Relaxed crystal structures

Ge (Fd-3m), relaxed in LDA:
{"group": "Fd-3m", "origin": 1, "cell": {"a": 5.622}, "sites": [["Ge", "8a", 0, 0, 0]]}
